Relaxed structures: Fm-3m TbAs(100) on R-3m RbDyS2(0001)

5 cells of TbAs(100) on 6 of RbDyS2(0001), with [011] along [11-20]; the film is strained by +2.0% and −1.9% in the plane and +0.2% along its normal. The learned potential PET-MAD placed the film on the substrate, for up to three pairs of terminations. DFT then relaxed up to 6 Å on each side of the interface, with the rest of the substrate held and the rest of the film rigid, and the same atoms of each slab alone.

The interface (20 As, 18 Dy, 18 Rb, 36 S and 20 Tb atoms), relaxed in r2SCAN+rVV10:
112
Lattice="-2.0206 3.4999 0 -18.1858 -10.4996 0 0 0 48" pbc="T T F"
Rb -16.191 -7.015 6.614
Rb -10.129 -3.515 6.614
Rb -4.067 -0.015 6.614
S -18.183 -8.162 8.688
S -14.155 -8.171 8.664
S -12.121 -4.662 8.688
S -8.094 -4.671 8.664
S -6.06 -1.163 8.688
S -2.032 -1.171 8.664
Dy -14.133 -5.827 10.125
Dy -8.071 -2.327 10.125
Dy -2.009 1.172 10.125
Dy -16.188 -9.344 10.166
Dy -10.126 -5.844 10.166
Dy -4.064 -2.344 10.166
S -16.154 -6.99 11.633
S -12.141 -7.006 11.632
S -10.092 -3.49 11.633
S -6.079 -3.507 11.632
S -4.03 0.01 11.633
S -0.017 -0.007 11.632
Rb -18.186 -8.166 13.943
Rb -14.144 -8.166 13.943
Rb -12.124 -4.666 13.943
Rb -8.083 -4.666 13.943
Rb -6.062 -1.167 13.943
Rb -2.021 -1.167 13.943
S -16.165 -9.333 16.276
S -14.144 -5.833 16.276
S -10.103 -5.833 16.276
S -8.083 -2.333 16.276
S -4.041 -2.333 16.276
S -2.021 1.167 16.276
Dy -16.165 -7 17.747
Dy -12.124 -7 17.747
Dy -10.103 -3.5 17.747
Dy -6.062 -3.5 17.747
Dy -4.041 0 17.747
Dy 0 0 17.747
S -18.186 -8.166 19.219
S -14.144 -8.166 19.219
S -12.124 -4.666 19.219
S -8.083 -4.666 19.219
S -6.062 -1.167 19.219
S -2.021 -1.167 19.219
Rb -16.165 -9.333 21.552
Rb -14.144 -5.833 21.552
Rb -10.103 -5.833 21.552
Rb -8.083 -2.333 21.552
Rb -4.041 -2.333 21.552
Rb -2.021 1.167 21.552
S -20.188 -6.991 23.883
S -16.177 -7.008 23.878
S -14.136 -3.497 23.87
S -10.117 -3.509 23.868
S -8.069 0.006 23.875
S -4.052 -0.008 23.874
Dy -10.09 -1.16 25.34
Dy -4.025 2.341 25.344
Dy -18.2 -8.177 25.395
Dy -16.151 -4.66 25.351
Dy -12.147 -4.681 25.376
Dy -6.082 -1.18 25.387
S -18.172 -5.828 26.839
S -14.154 -5.84 26.804
S -12.124 -2.335 26.814
S -8.099 -2.344 26.797
S -6.055 1.169 26.824
S -2.029 1.16 26.804
Rb -16.145 -6.994 28.949
Rb -10.114 -3.508 28.91
Rb -4.017 0.012 28.917
As -17.929 -8.051 32.532
As -14.322 -5.969 32.531
As -10.664 -3.857 32.523
As -3.401 0.337 32.524
As -7.032 -1.76 32.555
Tb -13.511 -3.167 32.694
Tb -2.575 3.147 32.692
Tb -17.136 -5.26 32.781
Tb -9.845 -1.051 32.75
Tb -6.24 1.031 32.75
Tb -17.949 -8.063 35.512
Tb -14.302 -5.957 35.512
Tb -10.674 -3.863 35.506
As -13.498 -3.16 35.518
Tb -7.032 -1.76 35.52
As -9.864 -1.062 35.544
Tb -3.391 0.342 35.506
As -6.221 1.041 35.544
As -2.587 3.139 35.517
As -17.136 -5.26 35.558
As -17.945 -8.06 38.409
As -14.308 -5.96 38.409
Tb -17.136 -5.26 38.44
As -10.67 -3.86 38.409
Tb -13.498 -3.16 38.44
As -7.033 -1.761 38.409
Tb -9.861 -1.06 38.44
As -3.396 0.339 38.409
Tb -6.224 1.04 38.44
Tb -2.587 3.139 38.44
Tb -17.947 -8.058 41.229
Tb -14.31 -5.958 41.229
Tb -10.672 -3.858 41.229
Tb -7.035 -1.758 41.229
Tb -3.398 0.342 41.229
As -17.136 -5.258 41.373
As -13.499 -3.158 41.373
As -9.861 -1.059 41.373
As -6.224 1.041 41.373
As -2.587 3.141 41.373

The strained slab of Fm-3m TbAs(100) alone (20 As and 20 Tb atoms), relaxed in r2SCAN+rVV10:
40
Lattice="-2.0206 3.4999 0 -18.1858 -10.4996 0 0 0 22.4" pbc="T T F"
As -17.947 -8.062 6.802
As -14.31 -5.962 6.802
As -10.672 -3.862 6.802
As -7.035 -1.762 6.802
As -3.398 0.338 6.802
Tb -17.141 -5.261 6.95
Tb -13.504 -3.162 6.95
Tb -9.867 -1.062 6.95
Tb -6.229 1.038 6.95
Tb -2.592 3.138 6.95
Tb -17.947 -8.064 9.732
Tb -14.31 -5.964 9.732
Tb -10.673 -3.864 9.732
Tb -7.036 -1.764 9.732
Tb -3.398 0.336 9.732
As -17.139 -5.264 9.773
As -13.502 -3.164 9.773
As -9.864 -1.064 9.773
As -6.227 1.036 9.773
As -2.59 3.136 9.773
As -17.947 -8.066 12.634
As -14.31 -5.966 12.634
As -10.673 -3.866 12.634
As -7.036 -1.766 12.634
As -3.399 0.334 12.634
Tb -17.138 -5.266 12.665
Tb -13.501 -3.166 12.665
Tb -9.864 -1.066 12.665
Tb -6.227 1.034 12.665
Tb -2.589 3.134 12.665
Tb -17.949 -8.064 15.454
Tb -14.312 -5.964 15.454
Tb -10.675 -3.864 15.454
Tb -7.038 -1.764 15.454
Tb -3.401 0.336 15.454
As -17.138 -5.264 15.598
As -13.501 -3.164 15.598
As -9.864 -1.064 15.598
As -6.227 1.036 15.598
As -2.59 3.135 15.598
